Relaxed point defects in Ba3Sc2O5Cu2Se2 (I4/mmm)

Each is one defect in a periodic cell, named by the atoms that it adds and removes. Nearby atoms may have rearranged, and its site needn't be the most stable one. Unless it was free, the lattice is the bulk crystal's, which may come from another functional.

One O vacancy (Ba27Cu18O44Sc18Se18, charge +2), loosely relaxed in r2SCAN:
125
Lattice="12.5265 0 0 0 12.5265 0 6.2632 6.2632 13.9269" pbc="T T T"
O 4.147 0.011 0.007
O 8.379 0.01 0.006
O 12.521 0.098 0.023
Ba 6.263 2.087 0.01
O 12.526 4.08 0.023
O 4.146 4.164 0.007
O 8.377 4.167 0.005
Ba 6.261 6.253 0.014
Ba 6.262 10.448 0.014
Sc 12.525 8.349 1.939
Sc 4.16 4.155 1.984
Sc 8.362 4.155 1.982
Sc 12.525 4.381 1.969
Sc 4.158 8.348 1.978
Sc 8.368 8.348 1.976
Sc 12.523 12.32 1.969
Sc 4.162 12.545 1.984
Sc 8.364 12.545 1.983
O 6.262 4.18 2.22
O 12.525 6.295 2.224
O 6.263 8.347 2.239
O 12.525 10.406 2.22
O 8.395 10.459 2.25
O 6.261 12.519 2.219
O 4.192 2.087 2.294
O 8.332 2.087 2.29
O 1.985 4.011 2.311
O 10.539 4.011 2.306
O 4.129 6.239 2.256
O 8.396 6.239 2.253
O 2.076 8.348 2.264
O 10.448 8.349 2.262
O 4.129 10.46 2.251
O 1.983 12.689 2.308
O 10.536 12.687 2.308
Ba 6.263 2.086 3.99
Ba 2.105 6.268 4.006
Ba 6.261 6.257 3.968
Ba 10.419 6.27 4.001
Ba 2.105 10.43 3.999
Ba 6.262 10.442 3.961
Ba 10.418 10.427 3.998
Ba 2.18 2.084 4.131
Ba 10.343 2.087 4.125
Se 12.522 4.156 5.515
Se 12.528 8.35 5.543
Se 12.529 12.541 5.508
Se 4.191 4.183 5.592
Se 8.333 4.186 5.587
Se 4.183 8.35 5.553
Se 8.339 8.349 5.552
Se 4.193 12.511 5.592
Se 8.33 12.506 5.588
Cu 12.518 10.434 6.943
Cu 10.457 12.495 6.949
Cu 6.275 4.17 6.985
Cu 10.445 4.2 6.96
Cu 14.582 4.198 6.968
Cu 4.185 6.291 6.967
Cu 8.355 6.292 6.985
Cu 12.513 6.27 6.957
Cu 6.271 8.371 6.98
Cu 10.43 8.357 6.956
Cu 14.615 8.382 6.963
Cu 4.185 10.396 6.97
Cu 8.339 10.405 6.985
Cu 6.274 12.516 6.99
Cu 14.585 12.496 6.968
Cu 4.212 14.607 6.997
Cu 8.332 14.605 7.002
Cu 12.513 14.608 6.975
Se 14.606 6.272 8.339
Se 10.447 10.439 8.348
Se 10.439 14.611 8.341
Se 14.611 14.615 8.338
Se 6.262 6.267 8.365
Se 10.447 6.264 8.351
Se 6.255 10.438 8.382
Se 14.604 10.442 8.354
Se 6.263 14.613 8.399
Ba 8.353 8.35 9.937
Ba 16.697 8.348 9.934
Ba 8.353 12.519 9.937
Ba 12.525 12.523 9.94
Ba 16.697 12.52 9.932
Ba 8.351 16.709 9.939
Ba 12.526 16.707 9.941
Ba 16.698 16.711 9.932
Ba 12.526 8.351 9.95
O 12.525 14.614 11.646
O 8.352 6.264 11.682
O 12.526 6.264 11.68
O 16.699 6.264 11.677
O 6.261 8.351 11.651
O 10.431 8.351 11.682
O 14.619 8.351 11.684
O 8.353 10.438 11.678
O 12.525 10.44 11.68
O 16.699 10.439 11.677
O 6.262 12.516 11.691
O 10.433 12.525 11.681
O 14.616 12.525 11.678
O 8.357 14.613 11.682
O 16.693 14.614 11.677
O 6.261 16.71 11.695
O 10.433 16.702 11.682
O 14.617 16.702 11.68
Sc 10.448 6.262 11.942
Sc 14.605 6.262 11.942
Sc 6.263 10.426 11.949
Sc 10.447 10.44 11.942
Sc 14.604 10.441 11.941
Sc 6.261 14.612 11.915
Sc 10.459 14.613 11.929
Sc 14.592 14.613 11.928
Sc 6.262 6.275 11.95
Ba 8.411 8.349 13.819
Ba 16.64 8.351 13.818
Ba 8.391 12.558 13.827
Ba 16.659 12.558 13.827
Ba 8.392 16.668 13.828
Ba 16.659 16.668 13.827
O 6.263 14.611 13.897
O 10.429 14.611 13.921
O 14.621 14.612 13.919

One O vacancy (Ba27Cu18O44Sc18Se18, charge +1, atomic moments summing to 0.4 μB), loosely relaxed in r2SCAN:
125
Lattice="12.5265 0 0 0 12.5265 0 6.2632 6.2632 13.9269" pbc="T T T"
O 4.162 0.001 0
O 8.362 0.001 0.001
O 12.523 0.05 0.022
Ba 6.263 2.087 0.012
O 12.525 4.123 0.021
O 4.161 4.174 0.001
O 8.361 4.175 0
Ba 6.261 6.256 0.009
Ba 6.261 10.445 0.009
Sc 4.167 4.168 1.98
Sc 8.356 4.168 1.98
Sc 12.525 4.305 1.985
Sc 4.166 8.348 1.977
Sc 8.358 8.348 1.977
Sc 12.525 8.347 1.961
Sc 12.524 12.393 1.984
Sc 4.167 12.533 1.98
Sc 8.357 12.533 1.981
O 6.262 4.179 2.236
O 6.262 8.347 2.244
O 8.366 10.446 2.25
O 12.525 10.422 2.249
O 6.261 12.521 2.235
O 4.183 2.087 2.27
O 8.341 2.087 2.268
O 2.044 4.104 2.281
O 10.48 4.105 2.277
O 4.157 6.252 2.256
O 8.367 6.253 2.254
O 12.525 6.274 2.253
O 2.081 8.347 2.262
O 10.442 8.348 2.259
O 4.157 10.446 2.25
O 2.043 12.594 2.277
O 10.479 12.593 2.276
Ba 2.11 2.086 4.04
Ba 6.261 2.086 3.98
Ba 10.416 2.086 4.033
Ba 2.105 6.265 3.994
Ba 6.262 6.258 3.974
Ba 10.417 6.266 3.989
Ba 2.105 10.433 3.985
Ba 6.261 10.441 3.967
Ba 10.417 10.433 3.985
Se 12.525 4.171 5.538
Se 12.53 12.532 5.527
Se 4.183 4.176 5.578
Se 8.342 4.177 5.574
Se 4.18 8.348 5.56
Se 8.343 8.349 5.561
Se 12.525 8.35 5.553
Se 4.184 12.515 5.58
Se 8.34 12.519 5.575
Cu 12.517 10.441 6.937
Cu 10.452 12.505 6.941
Cu 6.276 4.171 6.975
Cu 10.438 4.191 6.953
Cu 14.593 4.19 6.963
Cu 4.182 6.283 6.966
Cu 8.362 6.281 6.981
Cu 12.511 6.266 6.956
Cu 6.273 8.37 6.981
Cu 10.431 8.356 6.964
Cu 14.611 8.381 6.968
Cu 4.181 10.403 6.966
Cu 8.346 10.419 6.975
Cu 6.275 12.516 6.975
Cu 14.592 12.505 6.962
Cu 4.195 14.608 6.972
Cu 8.348 14.607 6.986
Cu 12.513 14.61 6.964
Se 14.612 14.616 8.35
Se 6.264 6.267 8.367
Se 10.444 6.26 8.366
Se 14.608 6.27 8.353
Se 6.258 10.439 8.382
Se 10.444 10.443 8.359
Se 14.606 10.445 8.364
Se 6.262 14.612 8.383
Se 10.44 14.611 8.353
Ba 16.703 8.349 9.947
Ba 8.348 8.35 9.947
Ba 8.348 12.522 9.943
Ba 12.524 12.525 9.946
Ba 16.702 12.523 9.939
Ba 8.346 16.705 9.946
Ba 12.526 16.704 9.947
Ba 16.703 16.708 9.94
Ba 12.524 8.351 9.95
O 8.351 6.263 11.683
O 12.526 6.264 11.671
O 16.7 6.263 11.68
O 6.262 8.35 11.669
O 10.433 8.351 11.678
O 14.617 8.351 11.678
O 8.351 10.439 11.68
O 12.525 10.44 11.672
O 16.7 10.44 11.679
O 6.262 12.52 11.689
O 10.432 12.526 11.675
O 14.616 12.526 11.673
O 8.353 14.613 11.681
O 12.525 14.614 11.653
O 16.696 14.613 11.677
O 6.261 16.706 11.691
O 10.431 16.7 11.675
O 14.618 16.701 11.675
Sc 10.446 6.262 11.941
Sc 14.606 6.263 11.942
Sc 10.445 10.439 11.941
Sc 14.606 10.44 11.941
Sc 6.261 14.612 11.932
Sc 10.452 14.613 11.934
Sc 14.599 14.613 11.935
Sc 6.262 6.269 11.955
Sc 6.262 10.432 11.954
Ba 8.39 8.349 13.87
Ba 16.66 8.351 13.87
Ba 8.379 12.547 13.863
Ba 16.67 12.546 13.862
O 6.262 14.61 13.914
O 10.433 14.611 13.921
O 14.617 14.611 13.921
Ba 8.38 16.679 13.863
Ba 16.67 16.679 13.862

One Se vacancy (Ba27Cu18O45Sc18Se17, charge +2), relaxed in r2SCAN:
125
Lattice="12.5265 0 0 0 12.5265 0 6.2632 6.2632 13.9269" pbc="T T T"
Ba 6.264 2.073 0.018
O 12.527 4.121 0.013
Ba 2.073 6.263 0.014
Ba 10.454 6.263 0.013
O 12.527 8.403 0.014
Ba 6.263 10.453 0.014
O 4.123 12.525 0.012
O 8.403 12.525 0.015
Sc 12.527 12.526 1.939
Sc 4.182 4.18 1.965
Sc 8.344 4.181 1.967
Sc 12.528 4.164 1.993
Sc 4.182 8.343 1.966
Sc 8.345 8.344 1.968
Sc 12.528 8.361 1.995
Sc 4.165 12.526 1.992
Sc 8.362 12.526 1.996
O 8.36 2.091 2.25
O 6.263 4.177 2.238
O 10.436 4.166 2.247
O 4.18 6.262 2.237
O 8.35 6.262 2.234
O 12.527 6.262 2.214
O 6.264 8.347 2.235
O 10.436 8.358 2.248
O 4.169 10.434 2.248
O 8.361 10.434 2.248
O 6.263 12.525 2.213
O 4.168 2.09 2.251
O 12.529 2.065 2.346
O 2.092 4.166 2.251
O 2.092 8.357 2.25
O 12.527 10.461 2.344
O 2.066 12.526 2.345
O 10.462 12.525 2.343
Ba 6.263 2.117 3.941
Ba 2.118 6.261 3.943
Ba 10.406 6.263 3.937
Ba 6.265 10.412 3.937
Ba 2.124 2.122 3.959
Ba 10.406 2.12 3.952
Ba 6.268 6.262 3.969
Ba 2.124 10.402 3.951
Ba 10.404 10.403 3.952
Se 12.531 8.293 5.437
Se 8.295 12.529 5.436
Se 12.523 4.236 5.451
Se 4.238 12.519 5.452
Se 4.178 4.178 5.576
Se 8.349 4.181 5.563
Se 4.182 8.347 5.562
Se 8.352 8.351 5.563
Cu 10.417 4.27 6.938
Cu 14.61 4.272 6.942
Cu 10.442 8.264 6.934
Cu 14.616 8.291 6.945
Cu 4.267 10.412 6.941
Cu 8.265 10.441 6.934
Cu 4.271 14.61 6.941
Cu 8.29 14.614 6.944
Cu 6.28 4.176 6.968
Cu 4.176 6.279 6.969
Cu 8.378 6.279 6.975
Cu 12.51 6.281 6.958
Cu 6.279 8.376 6.975
Cu 6.286 12.509 6.957
Cu 12.515 9.895 7.158
Cu 9.894 12.515 7.158
Cu 15.147 12.515 7.164
Cu 12.515 15.147 7.165
Se 14.592 14.592 8.247
Se 10.459 10.458 8.254
Se 14.588 10.462 8.256
Se 10.463 14.589 8.257
Se 6.269 6.268 8.356
Se 10.459 6.263 8.383
Se 14.595 6.271 8.367
Se 6.263 10.458 8.381
Se 6.271 14.595 8.367
Ba 8.356 8.351 9.946
Ba 16.698 8.352 9.946
Ba 12.525 12.526 9.917
Ba 8.354 16.701 9.945
Ba 16.702 16.701 9.938
Ba 12.526 8.325 10.025
Ba 8.327 12.525 10.028
Ba 16.73 12.527 10.025
Ba 12.527 16.73 10.022
O 12.527 10.443 11.646
O 10.444 12.525 11.646
O 14.609 12.526 11.645
O 12.528 14.61 11.645
O 6.263 16.701 11.65
O 8.35 6.263 11.653
O 12.527 6.264 11.729
O 16.703 6.264 11.651
O 6.263 8.349 11.652
O 10.434 8.351 11.674
O 14.618 8.351 11.675
O 8.352 10.432 11.673
O 16.701 10.432 11.672
O 6.263 12.525 11.728
O 8.352 14.62 11.673
O 16.702 14.621 11.67
O 10.434 16.7 11.67
O 14.62 16.701 11.67
Sc 6.263 6.262 11.919
Sc 10.447 10.446 11.943
Sc 14.607 10.447 11.945
Sc 10.447 14.606 11.943
Sc 14.608 14.607 11.947
Sc 10.421 6.262 11.958
Sc 14.631 6.262 11.962
Sc 6.264 10.421 11.959
Sc 6.263 14.629 11.961
O 6.264 6.263 13.906
Ba 8.366 8.363 13.899
Ba 16.688 8.363 13.899
O 10.443 10.442 13.916
O 14.61 10.442 13.918
Ba 12.527 12.526 13.924
O 10.444 14.609 13.916
O 14.611 14.61 13.919
Ba 8.366 16.687 13.898
Ba 16.689 16.688 13.896

One Se vacancy (Ba27Cu18O45Sc18Se17, charge +1, atomic moments summing to 0.7 μB), relaxed in r2SCAN:
125
Lattice="12.5265 0 0 0 12.5265 0 6.2632 6.2632 13.9269" pbc="T T T"
O 4.159 -0.001 -0.001
O 8.373 0.002 0.002
Ba 6.266 2.084 0.009
O 0 4.159 -0.001
O 4.174 4.173 0.007
O 8.358 4.17 0.009
Ba 2.085 6.265 0.007
Ba 6.267 6.266 0.024
Ba 10.444 6.265 0.006
O 0.003 8.372 0.002
O 4.172 8.356 0.009
O 8.358 8.357 0.01
Ba 6.266 10.443 0.006
Sc 12.529 12.528 1.935
Sc 4.176 4.174 1.989
Sc 8.356 4.173 1.993
Sc 12.528 4.168 1.982
Sc 4.175 8.354 1.992
Sc 8.356 8.354 1.994
Sc 12.53 8.361 1.986
Sc 4.169 12.527 1.983
Sc 8.362 12.528 1.986
O 12.53 6.264 2.237
O 6.265 12.527 2.237
O 4.172 2.085 2.267
O 8.361 2.085 2.272
O 12.529 2.072 2.291
O 2.086 4.17 2.268
O 6.265 4.171 2.257
O 10.445 4.169 2.269
O 4.172 6.264 2.258
O 8.359 6.264 2.255
O 2.086 8.358 2.272
O 6.265 8.357 2.255
O 10.445 8.359 2.268
O 4.171 10.444 2.269
O 8.361 10.444 2.268
O 12.529 10.457 2.294
O 2.073 12.527 2.291
O 10.458 12.527 2.293
Ba 2.09 2.088 3.977
Ba 6.263 2.074 3.973
Ba 10.443 2.085 3.982
Ba 2.076 6.261 3.973
Ba 6.263 6.262 3.968
Ba 10.457 6.263 3.965
Ba 2.088 10.442 3.983
Ba 10.442 10.442 3.979
Ba 6.265 10.456 3.966
Se 8.344 8.342 5.546
Se 12.524 4.114 5.611
Se 4.184 4.183 5.576
Se 8.35 4.183 5.563
Se 4.185 8.348 5.561
Se 12.522 8.411 5.603
Se 4.117 12.524 5.609
Se 8.414 12.521 5.603
Cu 12.525 10.753 6.924
Cu 10.79 12.517 6.93
Cu 14.235 12.522 6.919
Cu 12.516 14.279 6.921
Cu 6.282 4.179 6.965
Cu 10.423 4.222 6.957
Cu 14.612 4.192 6.96
Cu 4.179 6.282 6.966
Cu 8.387 6.28 6.962
Cu 12.509 6.283 6.953
Cu 10.413 8.293 6.954
Cu 14.617 8.297 6.955
Cu 6.281 8.387 6.962
Cu 4.228 10.424 6.954
Cu 8.295 10.41 6.955
Cu 6.283 12.511 6.951
Cu 4.195 14.61 6.959
Cu 8.295 14.615 6.955
Se 6.275 6.273 8.346
Se 10.434 10.432 8.283
Se 14.618 10.435 8.273
Se 10.431 14.609 8.277
Se 14.61 14.605 8.293
Se 10.446 6.257 8.378
Se 14.611 6.255 8.358
Se 6.259 10.445 8.377
Se 6.256 14.611 8.359
Ba 12.529 8.366 9.948
Ba 8.367 12.527 9.947
Ba 16.688 12.527 9.946
Ba 12.528 16.686 9.947
Ba 8.36 8.359 9.961
Ba 16.696 8.355 9.954
Ba 12.527 12.524 9.975
Ba 8.356 16.695 9.955
Ba 16.698 16.697 9.952
O 8.355 6.264 11.656
O 12.529 6.264 11.668
O 16.701 6.264 11.653
O 6.264 8.354 11.656
O 10.44 8.355 11.67
O 14.616 8.354 11.669
O 8.356 10.439 11.671
O 12.529 10.44 11.67
O 16.7 10.439 11.666
O 6.264 12.528 11.668
O 10.441 12.527 11.669
O 14.614 12.527 11.673
O 8.355 14.615 11.67
O 12.528 14.613 11.672
O 16.701 14.616 11.671
O 6.264 16.7 11.653
O 10.44 16.699 11.667
O 14.616 16.7 11.671
Sc 6.264 6.263 11.917
Sc 10.445 6.263 11.939
Sc 14.613 6.264 11.943
Sc 6.264 10.443 11.94
Sc 6.265 14.612 11.943
Sc 10.444 10.442 11.955
Sc 14.613 10.441 11.957
Sc 10.443 14.612 11.957
Sc 14.613 14.612 11.957
O 6.263 6.263 13.9
Ba 8.36 8.358 13.907
Ba 16.698 8.359 13.908
Ba 8.361 16.696 13.907
Ba 16.696 16.695 13.908

One Ba vacancy (Ba26Cu18O45Sc18Se18, charge -2), relaxed in r2SCAN:
125
Lattice="12.5265 0 0 0 12.5265 0 6.2632 6.2632 13.9269" pbc="T T T"
Ba 2.104 2.102 0.002
Ba 6.263 2.137 -0.001
O 4.071 4.068 0
O 8.455 4.069 0
O 0.002 8.34 -0.001
Ba 2.106 10.418 -0.001
O 8.343 12.524 -0.001
Sc 4.215 8.304 1.95
Sc 4.213 4.208 1.953
Sc 8.308 4.21 1.953
Sc 12.526 4.179 1.978
Sc 8.309 8.304 1.95
Sc 12.527 8.338 1.979
Sc 4.182 12.522 1.976
Sc 8.342 12.522 1.979
Sc 12.527 12.522 1.976
O 4.176 2.081 2.266
O 8.35 2.082 2.263
O 12.526 2.085 2.256
O 6.26 4.114 2.338
O 2.085 4.171 2.265
O 10.438 4.171 2.262
O 4.118 6.257 2.338
O 8.405 6.258 2.337
O 12.526 6.259 2.265
O 2.088 8.344 2.263
O 10.439 8.345 2.259
O 6.262 8.401 2.338
O 4.176 10.434 2.261
O 8.35 10.434 2.259
O 12.526 10.433 2.253
O 2.089 12.522 2.255
O 6.262 12.522 2.265
O 10.437 12.522 2.254
Ba 6.264 6.255 3.916
Ba 2.1 10.421 3.948
Ba 10.422 10.418 3.947
Ba 2.1 2.097 3.954
Ba 6.266 2.079 3.985
Ba 10.423 2.1 3.951
Ba 2.079 6.258 3.985
Ba 10.438 6.258 3.979
Ba 6.265 10.438 3.979
Se 12.532 12.526 5.512
Se 4.18 4.177 5.587
Se 8.343 4.181 5.576
Se 12.518 4.174 5.572
Se 4.183 8.342 5.577
Se 8.34 8.338 5.573
Se 12.524 8.359 5.559
Se 4.177 12.516 5.572
Se 8.364 12.519 5.564
Cu 12.519 10.459 6.934
Cu 10.466 12.519 6.934
Cu 14.593 12.516 6.943
Cu 12.517 14.586 6.939
Cu 6.274 4.197 6.981
Cu 10.408 4.179 6.967
Cu 14.61 4.18 6.961
Cu 4.199 6.271 6.982
Cu 8.325 6.268 6.992
Cu 12.507 6.282 6.961
Cu 6.271 8.324 6.992
Cu 10.423 8.369 6.961
Cu 14.612 8.382 6.957
Cu 4.179 10.408 6.968
Cu 8.372 10.417 6.964
Cu 6.284 12.506 6.962
Cu 4.181 14.609 6.964
Cu 8.382 14.612 6.959
Se 14.607 10.446 8.348
Se 10.448 14.606 8.348
Se 14.609 14.608 8.337
Se 6.259 6.257 8.412
Se 10.428 6.269 8.361
Se 14.613 6.272 8.351
Se 6.269 10.425 8.362
Se 10.451 10.448 8.352
Se 6.273 14.611 8.353
Ba 12.524 8.345 9.945
Ba 8.351 12.524 9.945
Ba 16.711 12.526 9.939
Ba 12.527 16.708 9.94
Ba 8.369 8.363 9.975
Ba 16.69 8.362 9.975
Ba 12.527 12.527 10.009
Ba 8.368 16.687 9.974
Ba 16.691 16.687 9.969
O 12.529 10.384 11.585
O 10.385 12.525 11.587
O 14.673 12.527 11.585
O 12.53 14.67 11.586
O 8.353 6.262 11.67
O 12.528 6.262 11.659
O 16.701 6.262 11.668
O 10.439 8.349 11.665
O 14.615 8.35 11.661
O 6.265 8.351 11.67
O 8.352 10.438 11.664
O 16.703 10.439 11.659
O 6.264 12.526 11.659
O 8.352 14.614 11.662
O 16.705 14.614 11.658
O 6.265 16.699 11.668
O 10.441 16.701 11.66
O 14.616 16.702 11.658
Sc 6.264 6.262 11.946
Sc 10.448 6.261 11.942
Sc 14.608 6.262 11.946
Sc 6.264 10.446 11.945
Sc 6.264 14.605 11.946
Sc 10.483 10.479 11.974
Sc 14.576 10.48 11.974
Sc 10.483 14.573 11.971
Sc 14.578 14.575 11.972
Ba 16.684 8.367 13.924
O 6.262 10.444 13.925
Ba 8.404 12.524 13.925
Ba 16.65 12.525 13.925
O 10.336 14.715 13.924
O 14.719 14.717 13.925
Ba 12.527 16.647 13.924
Ba 16.686 16.682 13.922
O 6.263 18.787 13.925
O 10.447 18.785 13.923

One Cu vacancy (Ba27Cu17O45Sc18Se18, charge -1), relaxed in r2SCAN:
125
Lattice="12.5265 0 0 0 12.5265 0 6.2632 6.2632 13.9269" pbc="T T T"
O 12.527 0.008 0.007
Ba 2.088 2.088 0.018
Ba 10.439 2.088 0.018
O 12.526 4.169 0.006
Ba 10.44 6.263 -0.001
Sc 4.173 4.173 1.985
Sc 8.352 4.174 1.985
Sc 12.527 4.177 1.995
Sc 4.176 8.35 1.973
Sc 12.525 8.35 1.979
Sc 8.349 8.35 1.972
Sc 4.173 12.53 1.984
Sc 8.352 12.53 1.985
Sc 12.527 12.526 1.996
O 4.175 6.263 2.248
O 8.349 6.263 2.248
O 12.528 6.266 2.237
O 2.089 8.349 2.244
O 10.436 8.35 2.244
O 4.175 10.439 2.242
O 8.349 10.439 2.243
O 12.528 10.436 2.233
O 4.17 2.088 2.262
O 8.355 2.088 2.262
O 12.528 2.089 2.267
O 2.088 4.174 2.257
O 6.263 4.171 2.254
O 10.437 4.174 2.254
O 6.263 8.349 2.253
O 2.089 12.528 2.256
O 6.262 12.531 2.253
O 10.438 12.528 2.252
Ba 2.069 2.09 4.033
Ba 6.259 2.089 3.985
Ba 10.461 2.091 4.023
Ba 2.08 6.258 3.988
Ba 6.259 6.261 3.973
Ba 10.448 6.259 3.981
Ba 2.083 10.441 3.98
Ba 6.259 10.439 3.965
Ba 10.447 10.442 3.974
Se 8.347 12.521 5.548
Se 4.182 4.182 5.569
Se 8.347 4.185 5.56
Se 12.522 4.213 5.569
Se 4.18 8.347 5.557
Se 8.349 8.354 5.555
Se 12.527 8.352 5.553
Se 4.184 12.512 5.564
Se 12.526 12.489 5.559
Cu 12.515 6.268 6.937
Cu 12.517 10.436 6.936
Cu 10.456 12.546 6.944
Cu 10.443 4.145 6.962
Cu 6.276 4.178 6.965
Cu 14.585 4.159 6.966
Cu 4.179 6.276 6.967
Cu 8.382 6.277 6.968
Cu 6.276 8.374 6.972
Cu 10.437 8.354 6.965
Cu 14.605 8.377 6.97
Cu 4.177 10.415 6.957
Cu 8.364 10.445 6.956
Cu 6.277 12.512 6.955
Cu 14.586 12.536 6.959
Cu 4.177 14.604 6.982
Cu 8.382 14.607 6.977
Se 6.271 6.272 8.362
Se 10.437 6.268 8.373
Se 14.618 6.276 8.358
Se 6.265 10.44 8.371
Se 10.433 10.433 8.366
Se 14.62 10.437 8.367
Se 6.271 14.611 8.357
Se 10.411 14.611 8.365
Se 14.653 14.613 8.358
Ba 12.532 8.351 9.942
Ba 8.356 12.537 9.944
Ba 12.533 12.549 9.893
Ba 16.696 12.537 9.938
Ba 8.355 16.693 9.944
Ba 12.536 16.681 9.893
Ba 16.698 16.694 9.936
Ba 8.353 8.35 9.961
Ba 16.7 8.351 9.957
O 8.353 6.264 11.679
O 12.528 6.258 11.66
O 16.704 6.264 11.678
O 6.263 8.351 11.674
O 10.445 8.352 11.672
O 14.611 8.352 11.673
O 8.352 10.439 11.678
O 12.527 10.445 11.66
O 16.702 10.44 11.677
O 6.263 12.525 11.676
O 10.443 12.526 11.666
O 14.614 12.527 11.667
O 8.349 14.616 11.69
O 12.529 14.616 11.654
O 16.706 14.615 11.686
O 6.263 16.704 11.678
O 10.442 16.702 11.667
O 14.616 16.703 11.669
Sc 10.445 6.26 11.937
Sc 14.612 6.261 11.939
Sc 6.264 10.439 11.949
Sc 10.444 10.443 11.938
Sc 14.611 10.443 11.937
Sc 6.264 14.614 11.946
Sc 10.441 14.614 11.927
Sc 14.616 14.614 11.927
Sc 6.265 6.264 11.951
O 10.444 6.267 13.924
O 14.608 6.267 13.925
Ba 12.527 8.351 13.925
O 10.443 10.436 13.925
O 14.609 10.437 13.925
Ba 8.35 12.528 13.924
Ba 12.526 12.527 13.906
O 6.263 14.613 13.926
O 10.449 14.613 13.917
O 14.605 14.613 13.916
Ba 8.351 16.701 13.924
Ba 12.525 16.702 13.905
Ba 16.703 16.703 13.925

One Sc vacancy (Ba27Cu18O45Sc17Se18, charge -3), loosely relaxed in r2SCAN:
125
Lattice="12.5265 0 0 0 12.5265 0 6.2632 6.2632 13.9269" pbc="T T T"
Ba 1.907 1.909 0.227
Ba 10.612 1.909 0.222
Ba 1.906 10.616 0.222
Ba 10.613 10.616 0.222
Sc 4.172 4.173 1.97
Sc 8.348 4.173 1.969
Sc 12.523 4.244 1.977
Sc 4.172 8.349 1.969
Sc 12.523 8.28 1.978
Sc 8.349 8.35 1.967
Sc 4.243 12.525 1.977
Sc 8.278 12.525 1.978
O 4.214 2.113 2.244
O 8.307 2.113 2.243
O 12.526 2.29 2.232
O 2.112 4.215 2.244
O 10.408 4.214 2.242
O 2.112 8.307 2.242
O 10.409 8.309 2.242
O 12.525 10.234 2.228
O 4.214 10.41 2.242
O 8.308 10.41 2.242
O 2.289 12.525 2.231
O 10.232 12.525 2.229
O 6.26 4.194 2.28
O 4.194 6.262 2.28
O 8.328 6.262 2.276
O 6.261 8.328 2.276
O 12.524 6.261 2.424
O 6.26 12.525 2.425
Ba 1.99 1.992 3.874
Ba 10.534 1.99 3.868
Ba 1.989 10.534 3.869
Ba 10.533 10.535 3.865
Ba 6.259 2.109 3.991
Ba 2.107 6.26 3.991
Ba 6.26 6.262 3.967
Ba 10.413 6.261 3.984
Ba 6.26 10.414 3.985
Se 4.163 4.163 5.575
Se 8.361 4.168 5.562
Se 12.518 4.178 5.585
Se 4.167 8.362 5.562
Se 8.362 8.363 5.554
Se 12.527 8.357 5.567
Se 4.176 12.519 5.584
Se 8.356 12.527 5.566
Se 12.527 12.527 5.7
Cu 10.438 8.384 6.949
Cu 8.381 10.439 6.949
Cu 6.279 4.188 6.966
Cu 10.417 4.162 6.961
Cu 14.605 4.164 6.965
Cu 4.187 6.279 6.965
Cu 8.359 6.278 6.977
Cu 12.508 6.285 6.96
Cu 6.278 8.363 6.974
Cu 14.607 8.4 6.958
Cu 4.158 10.419 6.96
Cu 12.512 10.391 6.975
Cu 6.283 12.51 6.959
Cu 10.39 12.514 6.973
Cu 14.651 12.518 6.982
Cu 4.162 14.605 6.967
Cu 8.398 14.608 6.958
Cu 12.516 14.652 6.981
Se 14.618 6.274 8.349
Se 6.273 14.618 8.349
Se 6.266 6.269 8.368
Se 10.431 6.273 8.36
Se 6.268 10.433 8.359
Se 10.429 10.433 8.401
Se 14.619 10.435 8.398
Se 10.433 14.62 8.398
Se 14.621 14.623 8.393
Ba 12.526 8.347 9.942
Ba 8.344 12.528 9.942
Ba 16.704 12.528 9.935
Ba 12.526 16.706 9.936
Ba 8.353 8.356 9.986
Ba 16.696 8.355 9.981
Ba 12.524 12.526 9.962
Ba 8.353 16.698 9.981
Ba 16.697 16.698 9.974
O 8.374 6.263 11.632
O 12.526 6.263 11.608
O 16.675 6.263 11.627
O 6.26 8.376 11.631
O 10.464 8.352 11.635
O 14.586 8.352 11.636
O 8.35 10.467 11.635
O 16.697 10.467 11.632
O 6.259 12.528 11.609
O 8.35 14.588 11.635
O 16.697 14.588 11.629
O 6.26 16.678 11.628
O 10.464 16.699 11.631
O 14.585 16.699 11.629
O 12.523 10.438 11.657
O 10.435 12.525 11.656
O 14.612 12.525 11.656
O 12.524 14.614 11.656
Sc 6.26 6.263 11.89
Sc 10.439 6.262 11.944
Sc 14.611 6.262 11.944
Sc 6.26 10.441 11.943
Sc 10.42 10.422 11.946
Sc 14.627 10.422 11.944
Sc 6.259 14.613 11.944
Sc 10.42 14.629 11.943
Sc 14.627 14.629 11.942
O 6.26 6.263 13.789
O 10.539 6.261 13.91
O 14.512 6.262 13.91
Ba 12.524 8.384 13.895
O 6.259 10.54 13.91
O 10.48 10.481 13.916
O 14.569 10.479 13.915
Ba 8.382 12.526 13.895
Ba 12.523 12.526 13.918
Ba 16.663 12.524 13.892
O 6.26 14.514 13.91
O 10.478 14.57 13.914
O 14.572 14.574 13.912
Ba 12.522 16.666 13.892
